Relaxed surfaces of Sc2MgO (R-3m)

Miller indices refer to the conventional cell with roughly a = 3.2 Å, c = 23.0 Å. A slab's termination, or an adsorbate's site, needn't be the most stable one. Unless it was free, the lattice is the bulk crystal's, which may come from another functional.

A (10-14) slab (3 Mg, 3 O and 6 Sc atoms), relaxed in RPBE:
12
Lattice="3.2744 0 0 0 8.6102 0 0 0 20.6161" pbc="T T F"
Sc 0 7.669 7.609
O 1.637 0.464 7.668
Mg 1.637 4.807 7.705
Sc 0 1.982 8.139
Sc 1.637 0.274 10.075
O 0 1.815 10.308
Mg 0 6.12 10.308
Sc 1.637 3.355 10.541
Sc 0 1.647 12.478
O 1.637 3.165 12.948
Mg 1.637 7.433 12.911
Sc 0 4.571 13.007

A (10-14) slab with N added as an adsorbate (6 Mg, 1 N, 6 O and 12 Sc atoms), relaxed in RPBE with the first 14 atoms held:
25
Lattice="6.5489 0 0 0 8.6102 0 0 0 20.6161" pbc="T T F"
O 1.637 0.464 6.418
O 4.912 0.464 6.418
Sc 0 7.669 6.359
Sc 3.274 7.669 6.359
Mg 1.637 4.807 6.455
Mg 4.912 4.807 6.455
Sc 0 1.982 6.889
Sc 3.274 1.982 6.889
Sc 1.637 0.274 8.825
Sc 4.912 0.274 8.825
O 0 1.815 9.058
O 3.274 1.815 9.058
Mg 0 6.12 9.058
Mg 3.274 6.12 9.058
Sc 1.638 3.417 9.23
Sc 4.913 3.364 9.251
N 1.638 0.426 11.029
Sc 0.021 1.555 11.218
Sc 3.256 1.556 11.218
O 1.641 3.208 11.688
O 4.916 3.201 11.699
Sc 0 4.531 11.738
Sc 3.282 4.531 11.738
Mg 4.913 7.315 11.675
Mg 1.639 7.168 11.78

A (10-14) slab with N added as an adsorbate (6 Mg, 1 N, 6 O and 12 Sc atoms), relaxed in RPBE with the first 14 atoms held:
25
Lattice="6.5489 0 0 0 8.6102 0 0 0 20.6161" pbc="T T F"
O 1.637 0.464 6.418
O 4.912 0.464 6.418
Sc 0 7.669 6.359
Sc 3.274 7.669 6.359
Mg 1.637 4.807 6.455
Mg 4.912 4.807 6.455
Sc 0 1.982 6.889
Sc 3.274 1.982 6.889
Sc 1.637 0.274 8.825
Sc 4.912 0.274 8.825
O 0 1.815 9.058
O 3.274 1.815 9.058
Mg 0 6.12 9.058
Mg 3.274 6.12 9.058
Sc 1.637 3.324 9.252
Sc 4.911 3.369 9.328
Sc 3.294 1.623 11.24
Sc 6.526 1.623 11.24
O 1.635 2.984 11.627
Mg 4.91 7.434 11.558
O 4.909 3.008 11.681
Mg 1.635 7.526 11.761
Sc 0.128 4.605 11.942
Sc 3.143 4.606 11.942
N 1.635 5.673 12.562

A (10-14) slab with H added as an adsorbate (1 H, 6 Mg, 6 O and 12 Sc atoms), relaxed in RPBE with the first 14 atoms held:
25
Lattice="6.5489 0 0 0 8.6102 0 0 0 20.6161" pbc="T T F"
O 1.637 0.464 6.418
O 4.912 0.464 6.418
Sc 0 7.669 6.359
Sc 3.274 7.669 6.359
Mg 1.637 4.807 6.455
Mg 4.912 4.807 6.455
Sc 0 1.982 6.889
Sc 3.274 1.982 6.889
Sc 1.637 0.274 8.825
Sc 4.912 0.274 8.825
O 0 1.815 9.058
O 3.274 1.815 9.058
Mg 0 6.12 9.058
Mg 3.274 6.12 9.058
Sc 1.638 3.353 9.298
Sc 4.912 3.353 9.305
Sc 3.289 1.647 11.239
Sc 6.534 1.647 11.239
O 1.638 3.119 11.642
Mg 1.638 7.436 11.644
Mg 4.912 7.444 11.617
O 4.912 3.153 11.692
Sc 0.044 4.588 11.777
Sc 3.232 4.588 11.777
H 1.639 5.63 12.656

A (10-14) slab with H added as an adsorbate (1 H, 6 Mg, 6 O and 12 Sc atoms), relaxed in RPBE with the first 14 atoms held:
25
Lattice="6.5489 0 0 0 8.6102 0 0 0 20.6161" pbc="T T F"
O 1.637 0.464 6.418
O 4.912 0.464 6.418
Sc 0 7.669 6.359
Sc 3.274 7.669 6.359
Mg 1.637 4.807 6.455
Mg 4.912 4.807 6.455
Sc 0 1.982 6.889
Sc 3.274 1.982 6.889
Sc 1.637 0.274 8.825
Sc 4.912 0.274 8.825
O 0 1.815 9.058
O 3.274 1.815 9.058
Mg 0 6.12 9.058
Mg 3.274 6.12 9.058
Sc 1.637 3.342 9.307
Sc 4.911 3.343 9.297
Sc 3.313 1.628 11.276
Sc 6.507 1.627 11.275
O 1.636 3.157 11.677
O 4.911 3.22 11.666
Sc 0.002 4.58 11.743
Sc 3.271 4.58 11.746
Mg 4.913 7.345 11.717
Mg 1.638 7.423 11.654
H 4.909 0.66 12.2

A (10-14) slab with H added as an adsorbate (1 H, 6 Mg, 6 O and 12 Sc atoms), relaxed in RPBE with the first 14 atoms held:
25
Lattice="6.5489 0 0 0 8.6102 0 0 0 20.6161" pbc="T T F"
O 1.637 0.464 6.418
O 4.912 0.464 6.418
Sc 0 7.669 6.359
Sc 3.274 7.669 6.359
Mg 1.637 4.807 6.455
Mg 4.912 4.807 6.455
Sc 0 1.982 6.889
Sc 3.274 1.982 6.889
Sc 1.637 0.274 8.825
Sc 4.912 0.274 8.825
O 0 1.815 9.058
O 3.274 1.815 9.058
Mg 0 6.12 9.058
Mg 3.274 6.12 9.058
Sc 1.639 3.355 9.29
Sc 4.91 3.355 9.29
Sc 3.274 1.617 11.231
Sc 0 1.684 11.23
O 1.632 3.168 11.706
O 4.917 3.168 11.706
Sc 3.274 4.529 11.74
Mg 1.648 7.422 11.655
Mg 4.901 7.422 11.655
Sc 0 4.623 11.771
H 0 6.497 12.529

A (10-14) slab with OH added as an adsorbate (1 H, 6 Mg, 7 O and 12 Sc atoms), relaxed in RPBE with the first 14 atoms held:
26
Lattice="6.5489 0 0 0 8.6102 0 0 0 20.6161" pbc="T T F"
O 1.637 0.464 6.418
O 4.912 0.464 6.418
Sc 0 7.669 6.359
Sc 3.274 7.669 6.359
Mg 1.637 4.807 6.455
Mg 4.912 4.807 6.455
Sc 0 1.982 6.889
Sc 3.274 1.982 6.889
Sc 1.637 0.274 8.825
Sc 4.912 0.274 8.825
O 0 1.815 9.058
O 3.274 1.815 9.058
Mg 0 6.12 9.058
Mg 3.274 6.12 9.058
Sc 1.637 3.344 9.294
Sc 4.911 3.36 9.311
Sc 0.014 1.639 11.235
Sc 3.259 1.639 11.235
O 4.911 3.102 11.638
Mg 1.636 7.453 11.62
Mg 4.911 7.484 11.597
O 1.635 3.161 11.682
Sc 3.296 4.58 11.816
Sc 6.524 4.58 11.818
O 4.909 5.72 12.844
H 4.91 5.959 13.785

A (10-14) slab with OH added as an adsorbate (1 H, 6 Mg, 7 O and 12 Sc atoms), relaxed in RPBE with the first 14 atoms held:
26
Lattice="6.5489 0 0 0 8.6102 0 0 0 20.6161" pbc="T T F"
O 1.637 0.464 6.418
O 4.912 0.464 6.418
Sc 0 7.669 6.359
Sc 3.274 7.669 6.359
Mg 1.637 4.807 6.455
Mg 4.912 4.807 6.455
Sc 0 1.982 6.889
Sc 3.274 1.982 6.889
Sc 1.637 0.274 8.825
Sc 4.912 0.274 8.825
O 0 1.815 9.058
O 3.274 1.815 9.058
Mg 0 6.12 9.058
Mg 3.274 6.12 9.058
Sc 1.637 3.34 9.287
Sc 4.912 3.342 9.295
Sc 0.059 1.596 11.29
Sc 3.216 1.596 11.29
O 1.639 3.257 11.633
Mg 4.913 7.387 11.612
O 4.913 3.149 11.66
Sc 3.285 4.572 11.732
Sc 6.541 4.572 11.732
Mg 1.638 7.347 11.745
O 1.637 0.649 12.614
H 1.638 0.766 13.58
